Relaxed structures from a DFT study of Ni(Me-amd)2 adsorbed on Si-terminated NiSi2(111)

They can include metastable forms and reference structures, such as a clean host or a free molecule. Learned potentials proposed many of the starting structures, and made any amorphous part.

A slab (C8H18N4Ni49Si96), relaxed in rev-vdW-DF2 with the first 72 atoms held:
175
Lattice="13.3188 0 0 -6.6594 11.5344 0 0 0 30" pbc="T T F"
Si 2.22 0 6
Si 8.879 0 6
Si -1.11 1.922 6
Si 5.549 1.922 6
Si 2.22 3.845 6
Si 8.879 3.845 6
Si -1.11 5.767 6
Si 5.55 5.767 6
Si -4.44 7.69 6
Si 2.22 7.69 6
Si -1.11 9.612 6
Si 5.55 9.612 6
Ni 4.44 0 6.785
Ni 11.099 0 6.785
Ni 1.11 1.922 6.785
Ni 7.769 1.922 6.785
Ni -2.22 3.845 6.785
Ni 4.44 3.845 6.785
Ni 1.11 5.767 6.785
Ni 7.769 5.767 6.785
Ni -2.22 7.69 6.785
Ni 4.44 7.69 6.785
Ni -5.549 9.612 6.785
Ni 1.11 9.612 6.785
Si 0 0 7.57
Si 6.659 0 7.57
Si 3.33 1.922 7.57
Si 9.989 1.922 7.57
Si 0 3.845 7.57
Si 6.659 3.845 7.57
Si -3.33 5.767 7.57
Si 3.33 5.767 7.57
Si 0 7.69 7.57
Si 6.659 7.69 7.57
Si -3.33 9.612 7.57
Si 3.33 9.612 7.57
Si 4.44 0 9.139
Si 11.099 0 9.139
Si 1.11 1.922 9.139
Si 7.769 1.922 9.139
Si -2.22 3.845 9.139
Si 4.44 3.845 9.139
Si 1.11 5.767 9.139
Si 7.769 5.767 9.139
Si -2.22 7.69 9.139
Si 4.44 7.69 9.139
Si -5.549 9.612 9.139
Si 1.11 9.612 9.139
Ni 0 0 9.924
Ni 6.659 0 9.924
Ni 3.33 1.922 9.924
Ni 9.989 1.922 9.924
Ni 0 3.845 9.924
Ni 6.659 3.845 9.924
Ni -3.33 5.767 9.924
Ni 3.33 5.767 9.924
Ni 0 7.69 9.924
Ni 6.659 7.69 9.924
Ni -3.33 9.612 9.924
Ni 3.33 9.612 9.924
Si 2.22 0 10.709
Si 8.879 0 10.709
Si -1.11 1.922 10.709
Si 5.549 1.922 10.709
Si 2.22 3.845 10.709
Si 8.879 3.845 10.709
Si -1.11 5.767 10.709
Si 5.55 5.767 10.709
Si -4.44 7.69 10.709
Si 2.22 7.69 10.709
Si -1.11 9.612 10.709
Si 5.55 9.612 10.709
Si 0.004 0.018 12.282
Si 6.669 0.015 12.28
Si 3.336 1.932 12.286
Si 10.002 1.926 12.272
Si 6.66 3.847 12.285
Si 0.01 3.851 12.278
Si -3.319 5.772 12.28
Si 3.33 5.779 12.272
Si 0.015 7.699 12.281
Si 6.657 7.703 12.28
Si -3.316 9.633 12.278
Si 3.328 9.626 12.28
Ni 8.893 3.834 13.042
Ni 5.536 5.776 13.047
Ni -4.432 7.707 13.033
Ni -1.091 9.626 13.049
Ni 2.222 0.011 13.07
Ni 8.884 0.018 13.078
Ni -1.108 1.937 13.085
Ni 5.55 1.924 13.08
Ni 2.227 3.858 13.069
Ni -1.098 5.769 13.057
Ni 2.234 7.697 13.082
Ni 5.544 9.627 13.055
Si 7.767 5.761 13.787
Si -2.21 7.701 13.813
Si -5.551 9.618 13.831
Si 11.098 0.007 13.869
Si 1.116 1.93 13.865
Si 7.764 1.936 13.877
Si 4.446 3.849 13.861
Si -2.222 3.855 13.875
Si 1.113 5.771 13.866
Si 4.451 7.693 13.877
Si 1.115 9.618 13.86
Si -2.22 11.527 13.874
Si 8.903 3.828 15.428
Si -1.083 5.778 15.443
Si 5.531 5.771 15.441
Si -4.435 7.684 15.405
Si -1.083 9.611 15.444
Si 5.542 9.643 15.437
Si 2.215 0.006 15.477
Si 8.871 0.025 15.463
Si -1.114 1.943 15.473
Si 5.539 1.909 15.489
Si 2.233 3.854 15.453
Si 2.248 7.69 15.472
Ni 7.749 5.721 16.03
Ni -2.203 7.693 16.096
Ni 7.759 9.607 16.117
Ni 11.086 0.03 16.18
Ni 1.11 1.94 16.174
Ni 7.753 1.946 16.191
Ni 4.449 3.845 16.157
Ni -2.22 3.882 16.201
Ni 1.132 5.777 16.18
Ni 4.485 7.704 16.198
Ni 1.135 9.613 16.17
Ni -2.237 11.493 16.177
Si 3.347 1.925 16.915
Si 9.969 1.957 16.933
Si 0.002 3.863 16.899
Si 3.36 5.771 16.933
Si 9.925 5.83 16.883
Si -0.027 7.696 16.916
Si 6.756 7.652 16.906
Si 3.349 9.617 16.895
Si -6.653 11.524 16.907
Si -0.015 11.52 16.907
Si 6.701 3.914 17.017
Si -3.353 9.518 16.98
Ni 8.247 6.489 18.305
N 6.503 3.908 18.831
N -3.533 9.465 18.771
H -4.479 11.337 18.843
H 6.928 1.87 19.033
H 5.189 2.23 19.176
C 6.204 2.599 19.425
C -3.749 10.759 19.433
N 6.69 6.157 19.458
N -3.719 7.229 19.496
H -2.83 11.366 19.52
C 6.067 5.009 19.552
C -3.176 8.415 19.605
H 5.232 7.68 19.779
H -2.149 5.906 20.083
H 4.272 3.967 20.157
H 9.518 5.257 20.212
C 6.176 7.301 20.212
H 6.915 8.111 20.159
C 4.859 4.847 20.443
H 4.209 5.729 20.357
C -3.189 6.158 20.352
H -4.185 10.607 20.433
H 6.317 2.638 20.518
H -1.271 8.002 20.485
C -2.116 8.691 20.645
H -1.735 9.713 20.559
H 6.003 7.052 21.271
H -3.221 6.437 21.418
H 5.144 4.747 21.504
H -2.477 8.53 21.674

A slab (C8H18N4Ni49Si96), relaxed in rev-vdW-DF2 with the first 72 atoms held:
175
Lattice="13.3188 0 0 -6.6594 11.5344 0 0 0 30" pbc="T T F"
Si 2.22 0 6
Si 8.879 0 6
Si -1.11 1.922 6
Si 5.549 1.922 6
Si 2.22 3.845 6
Si 8.879 3.845 6
Si -1.11 5.767 6
Si 5.55 5.767 6
Si -4.44 7.69 6
Si 2.22 7.69 6
Si -1.11 9.612 6
Si 5.55 9.612 6
Ni 4.44 0 6.785
Ni 11.099 0 6.785
Ni 1.11 1.922 6.785
Ni 7.769 1.922 6.785
Ni -2.22 3.845 6.785
Ni 4.44 3.845 6.785
Ni 1.11 5.767 6.785
Ni 7.769 5.767 6.785
Ni -2.22 7.69 6.785
Ni 4.44 7.69 6.785
Ni -5.549 9.612 6.785
Ni 1.11 9.612 6.785
Si 0 0 7.57
Si 6.659 0 7.57
Si 3.33 1.922 7.57
Si 9.989 1.922 7.57
Si 0 3.845 7.57
Si 6.659 3.845 7.57
Si -3.33 5.767 7.57
Si 3.33 5.767 7.57
Si 0 7.69 7.57
Si 6.659 7.69 7.57
Si -3.33 9.612 7.57
Si 3.33 9.612 7.57
Si 4.44 0 9.139
Si 11.099 0 9.139
Si 1.11 1.922 9.139
Si 7.769 1.922 9.139
Si -2.22 3.845 9.139
Si 4.44 3.845 9.139
Si 1.11 5.767 9.139
Si 7.769 5.767 9.139
Si -2.22 7.69 9.139
Si 4.44 7.69 9.139
Si -5.549 9.612 9.139
Si 1.11 9.612 9.139
Ni 0 0 9.924
Ni 6.659 0 9.924
Ni 3.33 1.922 9.924
Ni 9.989 1.922 9.924
Ni 0 3.845 9.924
Ni 6.659 3.845 9.924
Ni -3.33 5.767 9.924
Ni 3.33 5.767 9.924
Ni 0 7.69 9.924
Ni 6.659 7.69 9.924
Ni -3.33 9.612 9.924
Ni 3.33 9.612 9.924
Si 2.22 0 10.709
Si 8.879 0 10.709
Si -1.11 1.922 10.709
Si 5.549 1.922 10.709
Si 2.22 3.845 10.709
Si 8.879 3.845 10.709
Si -1.11 5.767 10.709
Si 5.55 5.767 10.709
Si -4.44 7.69 10.709
Si 2.22 7.69 10.709
Si -1.11 9.612 10.709
Si 5.55 9.612 10.709
Si 0.01 0.012 12.275
Si 6.664 0.007 12.282
Si 3.338 1.932 12.279
Si 9.996 1.93 12.282
Si -0.001 3.844 12.281
Si 6.665 3.854 12.274
Si -3.326 5.775 12.281
Si 3.331 5.779 12.273
Si 0.001 7.696 12.274
Si 6.666 7.704 12.274
Si -3.313 9.622 12.28
Si 3.334 9.623 12.281
Ni 8.883 0.008 13.045
Ni 2.23 0.007 13.066
Ni 5.558 1.931 13.064
Ni 12.208 1.917 13.082
Ni 8.881 3.849 13.062
Ni 2.224 3.856 13.058
Ni -1.106 5.771 13.066
Ni 5.554 5.773 13.053
Ni -4.437 7.701 13.059
Ni 2.213 7.701 13.072
Ni -1.093 9.616 13.082
Ni 5.556 9.63 13.073
Si 1.111 1.927 13.849
Si 4.441 3.845 13.847
Si 11.097 3.843 13.85
Si 1.106 5.764 13.845
Si 7.776 5.771 13.847
Si 4.446 7.686 13.825
Si -5.536 9.618 13.847
Si 4.452 0.005 13.854
Si 11.086 0.009 13.887
Si 7.771 1.932 13.862
Si -2.215 7.694 13.851
Si 1.116 9.632 13.889
Si 2.221 0.007 15.447
Si 8.863 0.047 15.431
Si 2.21 3.857 15.437
Si 5.574 5.744 15.426
Si -1.102 5.778 15.445
Si -4.426 7.713 15.44
Si 2.205 7.684 15.433
Si 5.578 9.633 15.435
Si 5.554 1.941 15.458
Si 12.191 1.92 15.491
Si 8.873 3.858 15.456
Si -1.084 9.637 15.49
Ni 4.448 0.022 16.14
Ni 11.09 3.857 16.134
Ni 4.478 7.641 16.124
Ni 11.038 0.012 16.215
Ni 1.101 1.935 16.151
Ni 7.767 1.942 16.163
Ni 4.434 3.85 16.154
Ni 1.111 5.78 16.162
Ni 7.784 5.783 16.155
Ni -2.208 7.712 16.155
Ni -5.545 9.626 16.164
Ni 1.146 9.68 16.217
Si 3.424 9.468 16.77
Si -0.002 0.016 16.927
Si 3.316 1.928 16.868
Si -0.016 3.855 16.912
Si 6.662 3.859 16.913
Si -3.313 5.791 16.867
Si 3.332 5.758 16.9
Si 0.005 7.711 16.92
Si 6.682 7.692 16.898
Si -3.314 9.639 16.919
Si 6.675 0.06 17.038
Si 9.95 1.948 17.033
Ni 2.546 10.956 18.048
N 6.41 0.105 18.842
H 5.621 2.042 18.805
N 10.058 2.189 18.836
H 8.801 3.863 18.84
N 1.352 10.088 19.345
N 10.537 0.012 19.358
H 4.471 0.831 19.421
C 5.534 1.127 19.411
C 9.653 3.468 19.416
H 10.454 4.228 19.396
H 2.532 8.357 19.384
C 10.709 1.28 19.621
C 0.192 10.615 19.631
H 4.471 9.56 19.655
H 5.802 10.727 19.744
C 1.759 8.845 19.993
C 4.741 10.563 20.003
H 0.924 8.134 20.099
H -0.641 1.433 20.418
H 5.859 1.381 20.431
H -1.154 9.136 20.361
H 9.308 3.321 20.451
C 11.657 1.75 20.691
C -0.691 10.072 20.721
H 11.658 2.841 20.784
H 2.183 9.042 20.994
H -1.502 10.763 20.97
H 4.641 10.592 21.102
H -0.124 9.838 21.631
H 11.426 1.305 21.67

A slab (C8H18N4Ni49Si96), relaxed in rev-vdW-DF2 with the first 72 atoms held:
175
Lattice="13.3188 0 0 -6.6594 11.5344 0 0 0 30" pbc="T T F"
Si 2.22 0 6
Si 8.879 0 6
Si -1.11 1.922 6
Si 5.549 1.922 6
Si 2.22 3.845 6
Si 8.879 3.845 6
Si -1.11 5.767 6
Si 5.55 5.767 6
Si -4.44 7.69 6
Si 2.22 7.69 6
Si -1.11 9.612 6
Si 5.55 9.612 6
Ni 4.44 0 6.785
Ni 11.099 0 6.785
Ni 1.11 1.922 6.785
Ni 7.769 1.922 6.785
Ni -2.22 3.845 6.785
Ni 4.44 3.845 6.785
Ni 1.11 5.767 6.785
Ni 7.769 5.767 6.785
Ni -2.22 7.69 6.785
Ni 4.44 7.69 6.785
Ni -5.549 9.612 6.785
Ni 1.11 9.612 6.785
Si 0 0 7.57
Si 6.659 0 7.57
Si 3.33 1.922 7.57
Si 9.989 1.922 7.57
Si 0 3.845 7.57
Si 6.659 3.845 7.57
Si -3.33 5.767 7.57
Si 3.33 5.767 7.57
Si 0 7.69 7.57
Si 6.659 7.69 7.57
Si -3.33 9.612 7.57
Si 3.33 9.612 7.57
Si 4.44 0 9.139
Si 11.099 0 9.139
Si 1.11 1.922 9.139
Si 7.769 1.922 9.139
Si -2.22 3.845 9.139
Si 4.44 3.845 9.139
Si 1.11 5.767 9.139
Si 7.769 5.767 9.139
Si -2.22 7.69 9.139
Si 4.44 7.69 9.139
Si -5.549 9.612 9.139
Si 1.11 9.612 9.139
Ni 0 0 9.924
Ni 6.659 0 9.924
Ni 3.33 1.922 9.924
Ni 9.989 1.922 9.924
Ni 0 3.845 9.924
Ni 6.659 3.845 9.924
Ni -3.33 5.767 9.924
Ni 3.33 5.767 9.924
Ni 0 7.69 9.924
Ni 6.659 7.69 9.924
Ni -3.33 9.612 9.924
Ni 3.33 9.612 9.924
Si 2.22 0 10.709
Si 8.879 0 10.709
Si -1.11 1.922 10.709
Si 5.549 1.922 10.709
Si 2.22 3.845 10.709
Si 8.879 3.845 10.709
Si -1.11 5.767 10.709
Si 5.55 5.767 10.709
Si -4.44 7.69 10.709
Si 2.22 7.69 10.709
Si -1.11 9.612 10.709
Si 5.55 9.612 10.709
Si 0.005 0.009 12.278
Si 6.668 0.012 12.285
Si 3.337 1.935 12.275
Si 9.994 1.931 12.281
Si 0.006 3.85 12.273
Si 6.664 3.853 12.278
Si -3.328 5.774 12.273
Si 3.335 5.781 12.282
Si 0.005 7.698 12.284
Si 6.666 7.702 12.275
Si -3.32 9.623 12.282
Si 3.336 9.625 12.285
Ni -1.112 5.763 13.049
Ni 2.227 0.013 13.064
Ni 8.885 0.011 13.058
Ni -1.103 1.928 13.068
Ni 5.552 1.933 13.065
Ni 2.223 3.853 13.064
Ni 8.881 3.854 13.068
Ni 5.557 5.779 13.063
Ni -4.434 7.696 13.064
Ni 2.221 7.705 13.065
Ni -1.097 9.621 13.064
Ni 5.557 9.619 13.065
Si 1.109 5.779 13.84
Si -2.21 7.694 13.84
Si 4.45 0.004 13.852
Si 1.113 1.929 13.853
Si 7.769 1.92 13.857
Si -2.22 3.845 13.853
Si 4.443 3.85 13.852
Si 7.774 5.773 13.853
Si 4.437 7.7 13.851
Si -5.547 9.618 13.852
Si 1.12 9.629 13.883
Si 4.437 11.533 13.858
Si 2.234 0.014 15.438
Si -1.11 1.925 15.446
Si 8.882 3.846 15.446
Si 2.228 3.852 15.443
Si -1.119 5.751 15.424
Si 5.555 5.786 15.438
Si -4.438 7.701 15.443
Si 8.889 0.017 15.476
Si 5.552 1.926 15.468
Si 2.216 7.709 15.469
Si -1.091 9.619 15.468
Si 5.551 9.615 15.468
Ni 4.452 0.001 16.146
Ni 1.101 5.771 16.137
Ni -2.213 7.684 16.136
Ni 4.434 7.699 16.145
Ni 1.118 1.936 16.162
Ni 7.767 1.925 16.159
Ni 11.096 3.839 16.169
Ni 4.444 3.86 16.16
Ni 7.777 5.781 16.162
Ni -5.538 9.624 16.16
Ni 1.131 9.649 16.178
Ni 4.443 11.533 16.16
Si 0.013 0.014 16.868
Si 3.345 1.927 16.91
Si 9.985 1.914 16.909
Si 0.004 3.862 16.89
Si 6.665 3.863 16.869
Si -3.317 5.779 16.89
Si 3.331 5.79 16.874
Si -0.006 7.68 16.899
Si 6.656 7.705 16.91
Si -3.31 9.625 16.874
Si 6.678 0.013 17.041
Si 3.331 9.633 17.041
Ni 0.642 8.809 18.654
N 3.592 9.548 18.849
N 6.484 0.199 18.85
H 7.776 1.826 19.099
H 4.379 11.47 19.105
N 2.12 7.832 19.33
N -0.941 9.607 19.33
H 5.589 10.194 19.35
H 6.074 2.254 19.365
C 6.829 1.461 19.515
H 0.884 6.155 19.548
H -1.807 7.71 19.526
C 3.304 8.368 19.503
C 4.529 10.462 19.512
C -1.057 10.901 19.508
H 2.607 5.785 19.75
H -2.96 9.034 19.773
C 1.828 6.539 19.953
H 4.529 6.689 19.976
C -1.92 8.714 19.953
H -3.12 11.176 19.958
H 5.303 8.245 20.327
H 4.541 1.043 20.377
C 4.35 7.708 20.357
C -2.143 11.483 20.368
H 6.965 1.29 20.594
H 4.324 10.488 20.593
H 1.722 6.656 21.046
H -1.749 8.656 21.042
H 4.022 7.614 21.404
H -2.089 11.112 21.403
